Relaxed structures from a DFT study of SiH3(NiPr2) adsorbed on 4H-SiC(0001), with one OH on each top Si atom

They can include metastable forms and reference structures, such as a clean host or a free molecule. Learned potentials proposed many of the starting structures, and made any amorphous part.

A slab (C54H41NO12Si49), relaxed in r2SCAN+rVV10 with the first 36 atoms held:
157
Lattice="10.6518 0 0 -5.3259 9.2248 0 0 0 32" pbc="T T F"
H 0 0 5
H 5.326 0 5
H 2.663 1.538 5
H 7.989 1.538 5
H 0 3.075 5
H 5.326 3.075 5
H -2.663 4.613 5
H 2.663 4.613 5
H 0 6.15 5
H 5.326 6.15 5
H -2.663 7.688 5
H 2.663 7.688 5
C 0 0 6.098
C 5.326 0 6.098
C 2.663 1.537 6.098
C 7.989 1.537 6.098
C 0 3.075 6.098
C 5.326 3.075 6.098
C -2.663 4.612 6.098
C 2.663 4.612 6.098
C 0 6.15 6.098
C 5.326 6.15 6.098
C -2.663 7.687 6.098
C 2.663 7.687 6.098
Si 3.551 0 6.729
Si 8.877 0 6.729
Si 0.888 1.537 6.729
Si 6.213 1.537 6.729
Si -1.775 3.075 6.729
Si 3.551 3.075 6.729
Si 0.888 4.612 6.729
Si 6.213 4.612 6.729
Si -1.775 6.15 6.729
Si 3.551 6.15 6.729
Si -4.438 7.687 6.729
Si 0.888 7.687 6.729
C 3.551 0.001 8.617
C 8.877 0.001 8.617
C 0.888 1.536 8.617
C 6.214 1.536 8.617
C -1.775 3.076 8.617
C 3.551 3.076 8.617
C 0.888 4.611 8.617
C 6.214 4.611 8.617
C -1.775 6.151 8.617
C 3.551 6.151 8.617
C -4.438 7.686 8.617
C 0.888 7.686 8.617
Si 2.663 1.539 9.245
Si 7.989 1.539 9.247
Si 0 3.073 9.246
Si 5.326 3.073 9.246
Si -2.663 4.614 9.246
Si 2.663 4.614 9.246
Si 0 6.148 9.246
Si 5.326 6.148 9.246
Si -2.663 7.688 9.245
Si 2.663 7.689 9.246
Si -5.326 9.223 9.246
Si 0 9.223 9.246
C 2.664 1.542 11.128
C 7.989 1.542 11.13
C 0 3.07 11.13
C 5.327 3.07 11.13
C -2.663 4.616 11.13
C 2.664 4.616 11.129
C 0 6.144 11.128
C 5.326 6.145 11.13
C -2.663 7.691 11.128
C 2.663 7.691 11.13
C 0 9.22 11.129
C 5.326 9.22 11.13
Si 1.777 0.006 11.762
Si 7.101 0.006 11.764
Si 4.438 1.531 11.763
Si 9.764 1.531 11.766
Si 1.776 3.081 11.764
Si 7.102 3.081 11.765
Si -0.887 4.606 11.765
Si 4.439 4.606 11.765
Si -3.55 6.156 11.765
Si 1.775 6.155 11.763
Si -0.887 7.68 11.762
Si 4.439 7.681 11.765
C 1.783 0.017 13.652
C 7.107 0.016 13.657
C 4.444 1.521 13.654
C 9.77 1.52 13.66
C 1.782 3.091 13.655
C 7.107 3.091 13.658
C -0.882 4.595 13.656
C 4.444 4.596 13.656
C -3.545 6.166 13.657
C 1.781 6.165 13.654
C -0.882 7.669 13.652
C 4.444 7.67 13.657
Si 2.676 1.557 14.265
Si 8 1.556 14.269
Si 0.014 3.056 14.266
Si 5.338 3.055 14.266
Si -2.65 4.631 14.267
Si 2.676 4.631 14.266
Si 0.012 6.13 14.264
Si 5.338 6.13 14.267
Si -2.65 7.707 14.263
Si 2.674 7.704 14.262
Si -5.31 9.204 14.261
Si 0.011 9.205 14.26
O 2.778 1.632 15.914
O 8.097 1.629 15.918
O 0.131 2.99 15.914
O 5.444 2.982 15.914
O -2.542 4.706 15.915
O 2.782 4.705 15.914
O 0.118 6.06 15.912
O 5.444 6.056 15.915
O -2.544 7.788 15.913
O 2.772 7.767 15.911
O -5.182 9.128 15.906
O 0.1 9.126 15.909
H 1.979 1.999 16.324
H 7.298 1.99 16.335
H 4.64 2.636 16.332
H -0.665 2.651 16.349
H 1.981 5.06 16.331
H 7.311 5.063 16.333
H -0.68 5.697 16.329
H 4.648 5.691 16.332
H 1.954 8.081 16.329
H -3.344 8.158 16.319
H -0.712 8.771 16.306
H 4.69 8.759 16.345
H 9.546 1.249 18.02
H 4.205 7.745 18.132
H 2.581 9.192 18.117
H 5.743 1.138 18.207
H 0.518 7.823 18.206
H 0.524 1.182 18.684
H 5.852 7.898 18.753
C -0.535 1.201 18.949
H 7.026 2.081 18.998
H 1.856 6.997 19.021
C 4.797 7.89 19.04
C 6.43 1.167 19.057
C 1.2 7.868 19.059
C 2.012 9.164 19.051
H -0.74 2.105 19.525
H 4.624 7.027 19.686
C 4.411 9.186 19.758
H 5.839 1.21 19.974
H 0.593 7.796 19.967
N 2.994 9.212 20.145
H 4.982 9.223 20.694
Si 2.583 8.855 21.773
H 6.525 0.09 22.047
H 2.639 7.407 22.142
H 8.87 0.339 22.655

A slab (C54H41NO12Si49), relaxed in r2SCAN+rVV10 with the first 36 atoms held:
157
Lattice="10.6518 0 0 -5.3259 9.2248 0 0 0 32" pbc="T T F"
H 0 0 5
H 5.326 0 5
H 2.663 1.538 5
H 7.989 1.538 5
H 0 3.075 5
H 5.326 3.075 5
H -2.663 4.613 5
H 2.663 4.613 5
H 0 6.15 5
H 5.326 6.15 5
H -2.663 7.688 5
H 2.663 7.688 5
C 0 0 6.098
C 5.326 0 6.098
C 2.663 1.537 6.098
C 7.989 1.537 6.098
C 0 3.075 6.098
C 5.326 3.075 6.098
C -2.663 4.612 6.098
C 2.663 4.612 6.098
C 0 6.15 6.098
C 5.326 6.15 6.098
C -2.663 7.687 6.098
C 2.663 7.687 6.098
Si 3.551 0 6.729
Si 8.877 0 6.729
Si 0.888 1.537 6.729
Si 6.213 1.537 6.729
Si -1.775 3.075 6.729
Si 3.551 3.075 6.729
Si 0.888 4.612 6.729
Si 6.213 4.612 6.729
Si -1.775 6.15 6.729
Si 3.551 6.15 6.729
Si -4.438 7.687 6.729
Si 0.888 7.687 6.729
C 3.551 0.001 8.617
C 8.877 0.001 8.617
C 0.888 1.536 8.617
C 6.214 1.536 8.617
C -1.775 3.076 8.617
C 3.551 3.076 8.617
C 0.888 4.611 8.617
C 6.214 4.611 8.617
C -1.775 6.151 8.617
C 3.551 6.151 8.617
C -4.438 7.686 8.617
C 0.888 7.686 8.617
Si 2.663 1.539 9.246
Si 7.989 1.539 9.246
Si 0.001 3.073 9.246
Si 5.327 3.073 9.246
Si -2.663 4.614 9.246
Si 2.663 4.614 9.246
Si 0 6.148 9.246
Si 5.326 6.148 9.246
Si -2.662 7.689 9.246
Si 2.663 7.689 9.246
Si -5.325 9.223 9.246
Si 0 9.223 9.246
C 2.664 1.542 11.129
C 7.99 1.542 11.13
C 0.001 3.071 11.129
C 5.327 3.07 11.129
C -2.662 4.616 11.13
C 2.663 4.617 11.129
C 0 6.145 11.13
C 5.327 6.146 11.129
C -2.662 7.692 11.13
C 2.663 7.691 11.129
C 0 9.22 11.129
C 5.327 9.22 11.129
Si 1.776 0.006 11.765
Si 7.102 0.005 11.763
Si 4.439 1.531 11.764
Si 9.766 1.531 11.763
Si 1.776 3.081 11.764
Si 7.101 3.081 11.766
Si -0.887 4.606 11.765
Si 4.439 4.606 11.762
Si -3.55 6.157 11.764
Si 1.776 6.156 11.764
Si -0.887 7.681 11.765
Si 4.439 7.681 11.763
C 1.781 0.017 13.657
C 7.107 0.015 13.653
C 4.444 1.52 13.656
C 9.772 1.521 13.654
C 1.782 3.092 13.655
C 7.107 3.091 13.66
C -0.882 4.595 13.658
C 4.444 4.595 13.652
C -3.545 6.168 13.655
C 1.781 6.166 13.656
C -0.881 7.67 13.658
C 4.444 7.671 13.655
Si 2.676 1.557 14.266
Si 8.003 1.554 14.259
Si 0.014 3.054 14.266
Si 5.337 3.056 14.266
Si -2.651 4.633 14.265
Si 2.676 4.632 14.264
Si 0.013 6.13 14.267
Si 5.338 6.13 14.259
Si -2.65 7.707 14.266
Si 2.676 7.706 14.266
Si -5.313 9.205 14.266
Si 0.014 9.205 14.265
O 2.78 1.634 15.915
O 8.126 1.611 15.904
O 0.129 2.98 15.914
O 5.425 2.986 15.915
O -2.55 4.723 15.914
O 2.787 4.705 15.912
O 0.119 6.055 15.916
O 5.435 6.051 15.908
O -2.55 7.783 15.915
O 2.777 7.779 15.915
O -5.21 9.127 15.915
O 0.127 9.134 15.913
H 1.983 2.005 16.326
H -0.658 2.614 16.346
H 4.613 2.639 16.32
H 1.99 5.064 16.332
H 7.32 5.132 16.319
H -0.679 5.693 16.331
H 4.641 5.663 16.31
H 1.975 8.138 16.325
H -3.34 8.166 16.326
H -0.67 8.78 16.338
H 4.64 8.766 16.325
H 7.319 1.906 16.352
H 8.636 3.347 17.961
H 6.569 3.982 18.138
H 6.311 1.883 18.155
H 6.491 6.453 18.208
H 4.363 5.092 18.422
H 9.483 1.931 18.598
H 7.377 0.585 18.7
C 8.929 2.832 18.878
H -2.639 5.849 18.89
C 6.802 1.453 19.032
C 6.931 5.884 19.03
C 6.342 4.474 19.088
H 4.41 3.5 19.201
C 4.821 4.511 19.227
H -1.052 3.489 19.436
H 6.019 1.115 19.712
C 7.706 2.472 19.725
H 6.726 6.43 19.955
N 6.951 3.658 20.151
H 4.532 4.969 20.175
H 8.074 2 20.644
Si 7.181 4.246 21.748
H -2.213 5.023 21.967
H 6.055 5.14 22.117
H 7.228 3.077 22.662

A slab (C54H41NO12Si49), relaxed in r2SCAN+rVV10 with the first 36 atoms held:
157
Lattice="10.6518 0 0 -5.3259 9.2248 0 0 0 32" pbc="T T F"
H 0 0 5
H 5.326 0 5
H 2.663 1.538 5
H 7.989 1.538 5
H 0 3.075 5
H 5.326 3.075 5
H -2.663 4.613 5
H 2.663 4.613 5
H 0 6.15 5
H 5.326 6.15 5
H -2.663 7.688 5
H 2.663 7.688 5
C 0 0 6.098
C 5.326 0 6.098
C 2.663 1.537 6.098
C 7.989 1.537 6.098
C 0 3.075 6.098
C 5.326 3.075 6.098
C -2.663 4.612 6.098
C 2.663 4.612 6.098
C 0 6.15 6.098
C 5.326 6.15 6.098
C -2.663 7.687 6.098
C 2.663 7.687 6.098
Si 3.551 0 6.729
Si 8.877 0 6.729
Si 0.888 1.537 6.729
Si 6.213 1.537 6.729
Si -1.775 3.075 6.729
Si 3.551 3.075 6.729
Si 0.888 4.612 6.729
Si 6.213 4.612 6.729
Si -1.775 6.15 6.729
Si 3.551 6.15 6.729
Si -4.438 7.687 6.729
Si 0.888 7.687 6.729
C 3.551 0.001 8.617
C 8.877 0.001 8.617
C 0.888 1.536 8.617
C 6.214 1.536 8.617
C -1.775 3.076 8.617
C 3.551 3.076 8.617
C 0.888 4.611 8.617
C 6.214 4.611 8.617
C -1.775 6.151 8.617
C 3.551 6.151 8.617
C -4.438 7.686 8.617
C 0.888 7.686 8.617
Si 2.663 1.539 9.246
Si 7.989 1.539 9.246
Si 0.001 3.073 9.246
Si 5.326 3.073 9.246
Si -2.663 4.614 9.246
Si 2.664 4.614 9.246
Si 0 6.148 9.246
Si 5.326 6.148 9.246
Si -2.663 7.689 9.246
Si 2.663 7.689 9.246
Si -5.325 9.223 9.246
Si 0 9.223 9.246
C 2.664 1.542 11.13
C 7.989 1.542 11.129
C 0.001 3.07 11.129
C 5.326 3.07 11.129
C -2.662 4.617 11.129
C 2.664 4.617 11.129
C 0.001 6.146 11.129
C 5.326 6.145 11.129
C -2.662 7.692 11.13
C 2.664 7.691 11.129
C 0 9.22 11.129
C 5.327 9.22 11.13
Si 1.776 0.006 11.765
Si 7.101 0.006 11.763
Si 4.439 1.531 11.765
Si 9.765 1.531 11.763
Si 1.776 3.081 11.764
Si 7.102 3.081 11.763
Si -0.886 4.606 11.764
Si 4.439 4.606 11.765
Si -3.55 6.157 11.764
Si 1.776 6.156 11.764
Si -0.887 7.681 11.765
Si 4.439 7.681 11.764
C 1.781 0.017 13.658
C 7.107 0.015 13.654
C 4.444 1.52 13.657
C 9.771 1.521 13.655
C 1.782 3.092 13.655
C 7.107 3.091 13.654
C -0.88 4.596 13.655
C 4.445 4.595 13.657
C -3.545 6.167 13.655
C 1.782 6.166 13.655
C -0.882 7.671 13.657
C 4.444 7.669 13.655
Si 2.675 1.558 14.268
Si 8.001 1.556 14.26
Si 0.013 3.056 14.263
Si 5.339 3.055 14.266
Si -2.65 4.632 14.261
Si 2.676 4.632 14.266
Si 0.014 6.132 14.264
Si 5.339 6.13 14.266
Si -2.65 7.706 14.267
Si 2.676 7.706 14.264
Si -5.314 9.204 14.263
Si 0.013 9.206 14.266
O 2.777 1.633 15.917
O 8.104 1.623 15.909
O 0.12 2.976 15.911
O 5.447 2.978 15.915
O -2.544 4.706 15.906
O 2.779 4.705 15.915
O 0.133 6.069 15.911
O 5.442 6.057 15.915
O -2.546 7.78 15.916
O 2.784 7.781 15.913
O -5.222 9.121 15.914
O 0.123 9.135 15.914
H 7.29 1.944 16.327
H 1.985 2.012 16.331
H -0.664 2.581 16.323
H 4.646 2.623 16.332
H 1.983 5.074 16.329
H 7.314 5.065 16.331
H 4.649 5.684 16.33
H -3.344 8.143 16.329
H 1.983 8.134 16.331
H 4.636 8.726 16.309
H -0.676 8.778 16.334
H -0.67 5.75 16.351
H -0.929 4.575 18.053
H 0.271 1.098 18.187
H 8.964 2.607 18.162
H 7.138 3.693 18.154
H 8.568 0.177 18.326
H -1.57 6.109 18.652
H 6.723 5.282 18.794
C 0.056 1.747 19.039
H 0.664 2.65 18.952
C -1.187 5.131 18.956
C 9.22 2.097 19.096
C 7.075 4.284 19.07
C 8.358 0.839 19.171
H 7.298 1.098 19.153
H -0.272 5.281 19.533
H 6.331 3.822 19.72
C -2.226 4.366 19.78
H 0.363 1.216 19.945
H 8.557 0.289 20.093
N -1.748 3.036 20.182
H -2.385 4.926 20.709
Si -1.172 2.818 21.785
H 0.201 3.347 22.049
H 9.508 1.37 22.109
H 8.556 3.531 22.702

A slab (C54H41NO12Si49), relaxed in r2SCAN+rVV10 with the first 36 atoms held:
157
Lattice="10.6518 0 0 -5.3259 9.2248 0 0 0 32" pbc="T T F"
H 0 0 5
H 5.326 0 5
H 2.663 1.538 5
H 7.989 1.538 5
H 0 3.075 5
H 5.326 3.075 5
H -2.663 4.613 5
H 2.663 4.613 5
H 0 6.15 5
H 5.326 6.15 5
H -2.663 7.688 5
H 2.663 7.688 5
C 0 0 6.098
C 5.326 0 6.098
C 2.663 1.537 6.098
C 7.989 1.537 6.098
C 0 3.075 6.098
C 5.326 3.075 6.098
C -2.663 4.612 6.098
C 2.663 4.612 6.098
C 0 6.15 6.098
C 5.326 6.15 6.098
C -2.663 7.687 6.098
C 2.663 7.687 6.098
Si 3.551 0 6.729
Si 8.877 0 6.729
Si 0.888 1.537 6.729
Si 6.213 1.537 6.729
Si -1.775 3.075 6.729
Si 3.551 3.075 6.729
Si 0.888 4.612 6.729
Si 6.213 4.612 6.729
Si -1.775 6.15 6.729
Si 3.551 6.15 6.729
Si -4.438 7.687 6.729
Si 0.888 7.687 6.729
C 3.551 0.001 8.617
C 8.877 0.001 8.617
C 0.888 1.536 8.617
C 6.214 1.536 8.617
C -1.775 3.076 8.617
C 3.551 3.076 8.617
C 0.888 4.611 8.617
C 6.214 4.611 8.617
C -1.775 6.151 8.617
C 3.551 6.151 8.617
C -4.438 7.686 8.617
C 0.888 7.686 8.617
Si 2.664 1.539 9.246
Si 7.989 1.539 9.247
Si 0 3.073 9.246
Si 5.327 3.073 9.247
Si -2.663 4.614 9.247
Si 2.663 4.614 9.246
Si 0 6.148 9.245
Si 5.326 6.148 9.246
Si -2.663 7.689 9.246
Si 2.664 7.689 9.246
Si -5.326 9.223 9.247
Si 0.001 9.223 9.246
C 2.664 1.542 11.129
C 7.99 1.542 11.13
C 0.001 3.07 11.129
C 5.327 3.07 11.13
C -2.663 4.616 11.13
C 2.664 4.617 11.128
C 0 6.145 11.128
C 5.327 6.146 11.129
C -2.663 7.692 11.129
C 2.664 7.692 11.13
C 0.001 9.22 11.129
C 5.327 9.221 11.13
Si 1.776 0.006 11.765
Si 7.103 0.007 11.764
Si 4.439 1.531 11.764
Si 9.765 1.531 11.766
Si 1.776 3.081 11.764
Si 7.102 3.081 11.767
Si -0.886 4.606 11.763
Si 4.439 4.607 11.763
Si -3.55 6.157 11.764
Si 1.776 6.156 11.763
Si -0.887 7.68 11.763
Si 4.439 7.681 11.765
C 1.782 0.017 13.656
C 7.109 0.017 13.656
C 4.445 1.52 13.656
C 9.77 1.521 13.659
C 1.782 3.092 13.654
C 7.107 3.092 13.661
C -0.88 4.595 13.654
C 4.444 4.597 13.654
C -3.544 6.168 13.656
C 1.781 6.166 13.654
C -0.882 7.669 13.654
C 4.445 7.671 13.657
Si 2.676 1.557 14.265
Si 8.001 1.557 14.271
Si 0.014 3.055 14.266
Si 5.336 3.057 14.264
Si -2.648 4.633 14.262
Si 2.676 4.632 14.263
Si 0.013 6.13 14.264
Si 5.339 6.13 14.266
Si -2.65 7.707 14.265
Si 2.675 7.705 14.263
Si -5.313 9.206 14.267
Si 0.014 9.203 14.26
O 2.78 1.637 15.915
O 8.121 1.621 15.918
O 0.129 2.985 15.913
O 5.417 2.987 15.913
O -2.532 4.716 15.908
O 2.779 4.708 15.913
O 0.112 6.052 15.913
O 5.446 6.053 15.915
O -2.546 7.787 15.915
O 2.773 7.771 15.91
O -5.197 9.134 15.915
O 0.122 9.116 15.908
H 1.979 2.002 16.323
H -0.653 2.604 16.344
H 4.594 2.658 16.309
H 1.979 5.074 16.322
H 7.322 5.067 16.333
H -0.687 5.675 16.316
H 4.643 5.7 16.329
H 1.98 8.149 16.323
H -3.346 8.156 16.322
H -0.679 8.755 16.32
H 4.653 8.799 16.347
H 7.335 1.954 16.378
H 5.224 1.283 17.967
H 6.48 3.682 18.207
H 3.578 8.943 18.239
H 8.212 3.93 18.436
H -0.792 1.957 18.459
C 5.069 1.015 19.01
C 7.249 3.899 18.951
H 4.31 0.23 19.055
Si 9.049 0.902 19.119
H 1.351 8.852 19.07
H 7.058 4.889 19.375
N 7.469 1.491 19.453
H 4.669 1.882 19.542
C 6.374 0.521 19.63
C 7.264 2.83 20.038
H 9.84 0.46 20.309
H 6.281 2.821 20.517
H -1.354 3.221 20.702
C 6.179 0.112 21.09
C 8.29 3.159 21.122
H 0.076 8.575 21.179
H 1.778 8.935 21.508
H 8.069 4.126 21.578
H 5.875 0.967 21.699
H 8.294 2.398 21.904
